Relaxed structures from a DFT study of Te on As's site at the As core of the 90° Shockley partial in GaAs (F-43m)

They can include metastable forms and reference structures, such as a clean host or a free molecule. Learned potentials proposed many of the starting structures, and made any amorphous part.

The defect in the dipole's cell (As287Ga288Te, charge +1), relaxed in r2SCAN:
576
Lattice="19.6274 -19.6999 0.0151 21.968 19.6999 -0.0305 0 0 16.0337" pbc="T T T"
As 20.434 -16.825 0.01
Ga 22.727 -15.998 0.01
As 15.685 -13.523 0.011
As 22.624 -13.541 0.007
Ga 18.01 -12.704 0.012
As 10.982 -10.247 0.023
As 17.973 -10.246 0.008
Ga 20.293 -9.433 0.006
As 20.325 -6.974 0.006
As 27.184 -7.006 -0.002
Ga 22.641 -6.153 0.002
Ga 29.485 -6.239 0.016
Ga 8.596 -6.113 0.017
Ga 15.705 -6.138 0
As 29.504 -3.776 0.009
As 8.504 -3.658 0.017
As 22.762 -3.692 0
Ga 3.813 -2.865 0.014
Ga 18.19 -2.868 0
As 18.533 -0.424 0
Ga 1.112 0.418 0.021
As 35.449 2.844 0.005
As 21.14 2.871 -0.004
Ga 16.64 3.747 -0.001
Ga 23.467 3.711 -0.007
Ga 37.77 3.723 -0.011
As 30.603 6.108 0.029
As 16.711 6.182 0.004
As 23.58 6.164 -0.002
Ga 19.002 6.988 -0.003
Ga 25.907 6.98 0.002
Ga 32.941 6.966 0.001
As 12.133 9.405 -0.015
As 19.023 9.435 0.001
As 25.946 9.44 -0.001
Ga 14.429 10.193 0.023
Ga 21.319 10.263 -0.007
Ga 28.27 10.266 0.01
As 21.282 12.719 -0.011
As 28.246 12.728 -0.006
Ga 16.69 13.452 -0.013
Ga 23.584 13.544 -0.013
As 23.475 15.999 -0.022
Ga 18.859 16.798 -0.023
As 3.45 -0.415 0.077
Ga 7.909 0.396 0.058
Ga 30.567 3.624 0.088
As 14.405 12.636 0.063
Ga 31.833 -3.222 0.179
Ga 13.888 0.615 0.268
Te 32.401 -0.6 0.709
Ga 11.644 0.606 1.302
As 34.876 -0.611 1.805
Ga 12.18 -6.047 1.943
As 12.242 -3.567 1.851
Ga 24.318 0.43 1.932
As 10.97 2.927 1.894
Ga 8.705 7.004 1.944
As 16.987 -16.809 2.014
Ga 19.295 -15.98 2.016
As 19.175 -13.53 2.013
As 26.047 -13.509 1.988
Ga 14.479 -12.736 2.018
Ga 21.482 -12.714 2.01
As 14.468 -10.257 2.01
As 21.441 -10.259 2.007
As 28.306 -10.263 1.988
Ga 30.616 -9.519 2
Ga 9.817 -9.383 2.03
Ga 16.806 -9.429 2.015
Ga 23.742 -9.436 2.007
As 30.606 -7.087 2.007
As 16.842 -6.963 2.019
As 23.766 -6.982 2.006
As 9.829 -6.894 2.017
Ga 19.178 -6.152 2.011
Ga 26.069 -6.179 2.003
As 5.025 -3.668 2.026
As 19.305 -3.691 2.016
As 26.157 -3.718 2
Ga 35.135 -3.061 2.012
Ga 21.64 -2.858 2
Ga 28.459 -2.938 2.03
Ga 14.685 -2.809 1.978
As 28.756 -0.47 1.963
As 21.968 -0.409 1.983
Ga 17.499 0.41 2.03
Ga 39.287 0.442 1.97
As 4.239 2.871 1.999
As 17.716 2.867 2.003
As 24.633 2.875 1.988
Ga 34.177 3.587 2.023
Ga 20.017 3.698 2.003
Ga 27 3.677 2.002
Ga 6.495 3.75 1.96
Ga 13.212 3.815 1.968
As 27.086 6.143 2.001
As 34.102 6.082 2
As 13.27 6.234 2
As 20.127 6.153 2.002
Ga 15.574 6.977 2.008
Ga 22.432 6.989 2.002
Ga 29.431 6.952 2.039
As 15.582 9.414 2.023
As 22.471 9.446 2
As 29.462 9.437 2.013
Ga 17.871 10.235 2.006
Ga 24.785 10.274 2.001
As 17.833 12.685 2.005
As 24.761 12.734 1.995
Ga 20.119 13.52 1.995
Ga 27.079 13.572 2.001
As 20.007 15.976 1.982
Ga 22.289 16.816 1.98
As 21.965 19.274 1.985
Ga 32.896 -6.325 2.117
Ga 7.347 -2.791 2.063
As 15.21 -0.4 2.059
Ga 4.651 0.423 2.065
As 32.871 -3.881 2.243
As 7.032 -0.339 2.202
As 31.7 2.811 2.158
Ga 30.901 0.516 2.625
As 11.756 -0.362 3.632
Ga 11.193 -2.75 3.912
As 38.105 -0.432 3.918
Ga 27.61 0.41 3.923
Ga 35.75 0.448 3.949
Ga 9.859 3.796 3.923
As 9.847 6.228 3.941
As 20.443 -16.822 4.019
Ga 22.737 -15.995 4.021
As 15.683 -13.532 4.018
As 22.621 -13.545 4.014
Ga 18.009 -12.711 4.016
Ga 24.913 -12.725 4.007
As 10.983 -10.254 4.028
As 17.975 -10.255 4.014
As 24.866 -10.278 4.007
Ga 27.16 -9.485 3.997
Ga 13.308 -9.381 4.006
Ga 20.294 -9.44 4.011
As 20.327 -6.983 4.01
As 27.156 -7.049 4.005
As 13.325 -6.894 3.983
Ga 29.464 -6.346 4.012
Ga 22.638 -6.156 4.007
Ga 15.682 -6.107 4.021
Ga 8.674 -5.998 4.027
As 29.455 -3.925 4.007
As 36.246 -3.78 4.043
As 22.753 -3.7 4.003
As 15.778 -3.642 4.029
As 8.701 -3.492 4.03
Ga 3.787 -2.877 4.018
Ga 25.063 -2.879 4.002
Ga 18.16 -2.848 4.016
As 3.446 -0.422 4.018
As 25.322 -0.423 3.979
Ga 1.132 0.424 3.996
Ga 14.054 0.394 4.046
Ga 20.866 0.422 4.022
As 28.142 2.832 4.031
As 14.285 2.867 3.955
As 21.152 2.872 4.002
As 35.43 2.877 4.015
As 7.575 2.995 3.989
Ga 16.579 3.68 4
Ga 23.48 3.707 3.996
Ga 37.771 3.715 3.985
As 16.681 6.135 4.01
As 23.594 6.167 4
Ga 12.137 7.009 4.002
Ga 18.979 6.958 4.005
Ga 25.921 6.994 4.003
Ga 32.942 6.957 4.015
As 12.129 9.437 4.009
As 19.011 9.411 4.006
As 25.968 9.462 4
Ga 14.439 10.18 4.037
Ga 21.307 10.249 4.004
Ga 28.299 10.307 4.01
As 21.272 12.706 3.999
As 28.307 12.789 3.999
Ga 16.694 13.467 4.022
Ga 23.573 13.533 3.996
As 23.457 15.987 3.986
Ga 18.862 16.811 3.983
As 18.521 -0.406 4.074
As 30.591 6.124 4.08
As 14.427 12.612 4.081
Ga 31.658 -3.048 4.242
Ga 30.555 3.65 4.156
Ga 8.072 0.606 4.287
As 31.129 -0.644 4.833
Ga 10.31 0.596 5.327
As 28.818 -0.628 5.781
As 34.774 -0.478 5.942
Ga 39.267 0.425 5.942
As 10.941 2.919 5.905
As 16.967 -16.821 6.021
Ga 19.281 -15.993 6.023
As 19.165 -13.539 6.023
As 26.046 -13.506 6.025
Ga 14.515 -12.692 6.022
Ga 21.474 -12.723 6.02
As 21.432 -10.268 6.018
As 28.309 -10.264 6.001
As 14.487 -10.227 6.007
Ga 30.609 -9.492 6.029
Ga 9.817 -9.385 6.032
Ga 16.82 -9.419 6.016
Ga 23.734 -9.447 6.01
As 30.603 -7.059 6.038
As 16.855 -6.962 6.01
As 23.752 -6.997 6.013
As 9.829 -6.897 6.029
Ga 19.188 -6.151 6.013
Ga 26.055 -6.21 6.011
Ga 12.177 -6.049 6.008
As 26.117 -3.763 6.012
As 5 -3.698 6.014
As 19.313 -3.697 6.009
As 12.23 -3.563 6.005
Ga 28.411 -3.036 5.993
Ga 21.646 -2.864 6.01
Ga 35.083 -2.943 6.021
Ga 7.308 -2.811 6.013
As 21.976 -0.417 6.019
Ga 24.286 0.444 6.003
As 4.236 2.876 6.013
As 17.695 2.863 6.01
As 24.613 2.887 6.01
Ga 13.232 3.707 5.969
Ga 20.01 3.687 6.004
Ga 26.965 3.708 6.008
Ga 6.502 3.753 6.018
As 20.122 6.146 6.008
As 13.257 6.157 5.989
As 27.073 6.166 6.015
As 34.157 6.167 6.017
Ga 15.554 6.95 6.016
Ga 8.71 6.996 5.962
Ga 22.431 6.977 6.004
As 15.576 9.393 6.037
As 22.468 9.435 6.006
As 29.454 9.462 6.025
Ga 17.869 10.213 6.012
Ga 24.782 10.26 6.005
As 17.843 12.66 6.013
As 24.751 12.718 5.999
Ga 20.12 13.525 6.003
Ga 27.067 13.549 5.996
As 20.011 15.985 5.993
Ga 22.294 16.825 5.99
As 21.985 19.285 5.967
Ga 32.897 -6.297 6.088
Ga 14.641 -2.78 6.056
As 6.752 -0.402 6.094
Ga 4.474 0.415 6.054
Ga 17.323 0.418 6.071
Ga 34.239 3.71 6.051
Ga 29.411 6.99 6.056
As 32.87 -3.857 6.163
As 14.931 -0.332 6.197
As 31.911 2.844 6.158
Ga 32.556 0.469 6.48
As 10.199 -0.389 7.636
Ga 10.816 -2.774 7.912
As 25.489 -0.42 7.939
Ga 27.869 0.427 7.902
Ga 35.932 0.395 7.896
Ga 9.874 3.766 7.925
As 20.436 -16.824 8.028
Ga 22.729 -15.996 8.027
As 15.683 -13.526 8.028
As 22.626 -13.54 8.024
Ga 18.007 -12.706 8.029
Ga 24.909 -12.682 8.016
As 10.981 -10.243 8.04
As 17.971 -10.247 8.025
As 24.879 -10.238 8.016
Ga 13.316 -9.409 8.015
Ga 20.292 -9.434 8.023
Ga 27.182 -9.444 8.004
As 20.324 -6.975 8.023
As 27.199 -6.994 8.015
As 13.356 -6.939 7.991
Ga 22.639 -6.154 8.019
Ga 29.502 -6.209 8.034
Ga 8.596 -6.112 8.034
Ga 15.705 -6.137 8.017
As 36.231 -3.796 8.004
As 8.504 -3.657 8.034
As 15.831 -3.682 8.012
As 22.758 -3.693 8.017
As 29.56 -3.749 8.028
Ga 3.813 -2.865 8.031
Ga 18.189 -2.868 8.017
Ga 25.073 -2.864 8.01
As 18.53 -0.424 8.018
As 38.227 -0.435 7.968
Ga 1.114 0.418 8.041
Ga 20.847 0.424 8.003
As 35.449 2.831 8.026
As 7.63 2.877 7.998
As 21.138 2.872 8.013
As 28.178 2.863 7.984
As 14.36 2.997 8.006
Ga 16.641 3.746 8.015
Ga 23.465 3.712 8.012
Ga 37.763 3.718 8.008
As 30.598 6.117 8.048
As 9.841 6.2 7.96
As 16.711 6.181 8.02
As 23.578 6.165 8.015
Ga 12.139 6.971 7.991
Ga 19.003 6.987 8.014
Ga 25.905 6.982 8.02
Ga 32.936 6.971 8.02
As 12.133 9.404 8.002
As 19.024 9.434 8.019
As 25.945 9.442 8.016
Ga 14.429 10.196 8.038
Ga 21.32 10.263 8.01
Ga 28.268 10.271 8.028
As 21.283 12.718 8.007
As 28.246 12.732 8.011
Ga 16.688 13.459 8.007
Ga 23.585 13.544 8.005
As 23.476 15.999 7.996
Ga 18.853 16.8 7.997
As 3.452 -0.415 8.093
Ga 7.91 0.396 8.074
Ga 30.576 3.635 8.103
As 14.405 12.638 8.078
Ga 31.867 -3.017 8.22
Ga 13.888 0.615 8.285
As 32.432 -0.628 8.74
Ga 11.644 0.606 9.319
As 34.722 -0.615 9.768
As 12.242 -3.566 9.869
As 10.97 2.927 9.911
As 16.988 -16.813 10.028
Ga 19.294 -15.981 10.032
As 19.174 -13.53 10.029
As 26.047 -13.509 10.004
Ga 14.475 -12.737 10.033
Ga 21.481 -12.714 10.026
As 14.468 -10.257 10.026
As 21.441 -10.26 10.023
As 28.305 -10.264 10.004
Ga 30.614 -9.519 10.015
Ga 9.816 -9.38 10.047
Ga 16.804 -9.429 10.031
Ga 23.742 -9.436 10.022
As 30.604 -7.09 10.021
As 16.841 -6.963 10.036
As 23.767 -6.983 10.021
As 9.829 -6.891 10.034
Ga 19.178 -6.152 10.028
Ga 26.07 -6.178 10.015
Ga 12.18 -6.046 9.96
As 5.026 -3.668 10.044
As 19.304 -3.692 10.033
As 26.159 -3.719 10.012
Ga 35.109 -3.035 10.022
Ga 21.638 -2.857 10.018
Ga 28.459 -2.933 10.021
Ga 14.685 -2.808 9.996
As 28.77 -0.473 9.957
As 21.967 -0.409 10.002
Ga 17.499 0.41 10.049
Ga 24.317 0.43 9.952
Ga 39.283 0.437 9.984
As 4.24 2.87 10.016
As 17.716 2.867 10.021
As 24.631 2.876 10.004
Ga 34.156 3.585 10.024
Ga 20.016 3.698 10.021
Ga 26.999 3.679 10.013
Ga 6.495 3.75 9.977
Ga 13.212 3.814 9.984
As 27.085 6.146 10.017
As 34.102 6.082 10.012
As 13.271 6.233 10.016
As 20.127 6.153 10.02
Ga 8.704 7.004 9.96
Ga 15.575 6.976 10.024
Ga 22.432 6.989 10.02
As 15.583 9.412 10.036
As 22.471 9.446 10.018
As 29.461 9.443 10.03
Ga 17.87 10.236 10.023
Ga 24.785 10.274 10.018
As 17.833 12.686 10.022
As 24.761 12.734 10.013
Ga 20.118 13.521 10.012
Ga 27.079 13.573 10.019
As 20.007 15.976 9.999
Ga 22.288 16.817 9.997
As 21.963 19.273 10.001
Ga 32.889 -6.317 10.122
Ga 7.348 -2.791 10.081
As 15.21 -0.4 10.077
Ga 4.652 0.423 10.082
As 31.703 2.78 10.148
Ga 29.429 6.96 10.054
As 32.86 -3.883 10.235
As 7.033 -0.339 10.219
Ga 31.01 0.41 10.429
As 11.755 -0.362 11.649
Ga 11.193 -2.75 11.93
As 38.091 -0.429 11.927
Ga 27.638 0.411 11.919
Ga 35.721 0.426 11.885
Ga 9.86 3.796 11.94
As 20.443 -16.823 12.035
Ga 22.736 -15.995 12.038
As 15.681 -13.536 12.031
As 22.62 -13.545 12.031
Ga 18.006 -12.713 12.031
Ga 24.912 -12.726 12.023
As 10.983 -10.253 12.043
As 17.974 -10.256 12.03
As 24.864 -10.279 12.023
Ga 27.159 -9.487 12.013
Ga 13.307 -9.38 12.022
Ga 20.294 -9.44 12.027
As 27.153 -7.051 12.019
As 20.328 -6.983 12.026
As 13.325 -6.894 12
Ga 29.461 -6.348 12.022
Ga 22.639 -6.155 12.022
Ga 15.683 -6.106 12.037
Ga 8.674 -5.998 12.045
As 29.45 -3.929 12.006
As 36.239 -3.77 12.045
As 22.756 -3.699 12.018
As 15.779 -3.641 12.047
As 8.701 -3.492 12.048
Ga 3.787 -2.877 12.035
Ga 25.067 -2.875 12.011
Ga 18.16 -2.848 12.034
As 3.446 -0.422 12.034
As 25.343 -0.421 11.991
Ga 1.133 0.424 12.01
Ga 20.868 0.422 12.04
As 28.142 2.835 12.039
As 14.285 2.867 11.972
As 21.152 2.872 12.02
As 35.423 2.865 12.009
As 7.575 2.995 12.006
Ga 16.579 3.68 12.018
Ga 23.481 3.707 12.012
Ga 37.764 3.709 11.994
As 16.681 6.135 12.027
As 9.846 6.227 11.957
As 23.594 6.167 12.017
Ga 12.136 7.008 12.018
Ga 18.979 6.958 12.022
Ga 25.921 6.994 12.018
Ga 32.941 6.957 12.023
As 12.128 9.436 12.023
As 19.011 9.411 12.022
As 25.969 9.462 12.018
Ga 14.439 10.178 12.048
Ga 21.307 10.249 12.021
Ga 28.299 10.307 12.028
As 21.272 12.705 12.016
As 28.307 12.789 12.017
Ga 16.69 13.475 12.033
Ga 23.574 13.533 12.013
As 23.457 15.986 12.003
Ga 18.856 16.816 11.995
As 18.522 -0.406 12.092
Ga 14.054 0.394 12.064
Ga 30.553 3.639 12.126
As 30.593 6.117 12.084
As 14.427 12.608 12.081
Ga 31.661 -3.069 12.223
Ga 8.071 0.606 12.305
As 31.129 -0.663 12.72
Ga 10.31 0.596 13.344
As 28.852 -0.618 13.778
As 34.809 -0.471 13.943
Ga 39.266 0.427 13.938
As 10.941 2.919 13.922
As 16.964 -16.82 14.032
Ga 19.28 -15.992 14.037
As 19.164 -13.538 14.039
As 26.045 -13.508 14.041
Ga 14.519 -12.689 14.035
Ga 21.474 -12.723 14.037
As 21.432 -10.268 14.034
As 28.307 -10.267 14.017
As 14.489 -10.225 14.023
Ga 30.608 -9.496 14.044
Ga 9.818 -9.388 14.048
Ga 16.822 -9.418 14.032
Ga 23.733 -9.447 14.026
As 16.857 -6.961 14.027
As 23.753 -6.996 14.028
As 9.829 -6.899 14.046
Ga 19.19 -6.15 14.03
Ga 26.056 -6.208 14.023
Ga 12.177 -6.049 14.024
As 26.12 -3.759 14.024
As 5 -3.698 14.032
As 19.317 -3.696 14.025
As 12.23 -3.564 14.022
Ga 28.414 -3.024 13.981
Ga 35.084 -2.95 14.031
Ga 21.65 -2.863 14.025
Ga 7.308 -2.811 14.031
As 21.986 -0.416 14.035
Ga 24.301 0.442 14.013
As 4.235 2.876 14.03
As 17.695 2.863 14.027
As 24.616 2.885 14.025
Ga 13.231 3.707 13.986
Ga 20.01 3.687 14.021
Ga 26.967 3.708 14.013
Ga 34.253 3.718 14.048
Ga 6.501 3.752 14.035
As 20.122 6.146 14.025
As 13.257 6.157 14.006
As 27.074 6.165 14.03
As 34.162 6.172 14.027
Ga 8.709 6.993 13.978
Ga 15.554 6.951 14.033
Ga 22.431 6.977 14.021
As 22.468 9.435 14.023
As 29.456 9.455 14.04
Ga 17.868 10.214 14.027
Ga 24.782 10.259 14.022
As 17.842 12.662 14.024
As 24.751 12.717 14.016
Ga 20.119 13.526 14.018
Ga 27.067 13.549 14.014
As 20.009 15.986 14.003
Ga 22.293 16.826 14.005
As 21.983 19.286 13.981
As 30.599 -7.063 14.051
Ga 32.901 -6.327 14.093
As 32.877 -3.885 14.143
Ga 14.641 -2.781 14.073
As 6.752 -0.402 14.111
Ga 4.473 0.414 14.071
Ga 17.323 0.418 14.088
As 31.91 2.88 14.145
Ga 29.416 6.98 14.065
As 15.575 9.395 14.052
As 14.931 -0.332 14.214
Ga 32.585 0.524 14.232
As 10.199 -0.389 15.653
Ga 10.816 -2.775 15.929
Ga 27.885 0.429 15.917
Ga 35.964 0.424 15.893
Ga 9.874 3.766 15.942
Ga 24.907 -12.686 16.033
As 24.874 -10.243 16.032
Ga 27.177 -9.454 16.021
Ga 13.317 -9.411 16.032
As 13.356 -6.94 16.007
As 36.235 -3.8 16.014
As 15.832 -3.683 16.028
Ga 25.079 -2.864 16.025
As 25.502 -0.422 15.955
As 38.245 -0.433 15.978
Ga 20.85 0.423 16.016
As 7.63 2.876 16.015
As 28.175 2.863 15.999
As 14.359 2.997 16.023
As 9.841 6.2 15.977
Ga 12.138 6.971 16.008
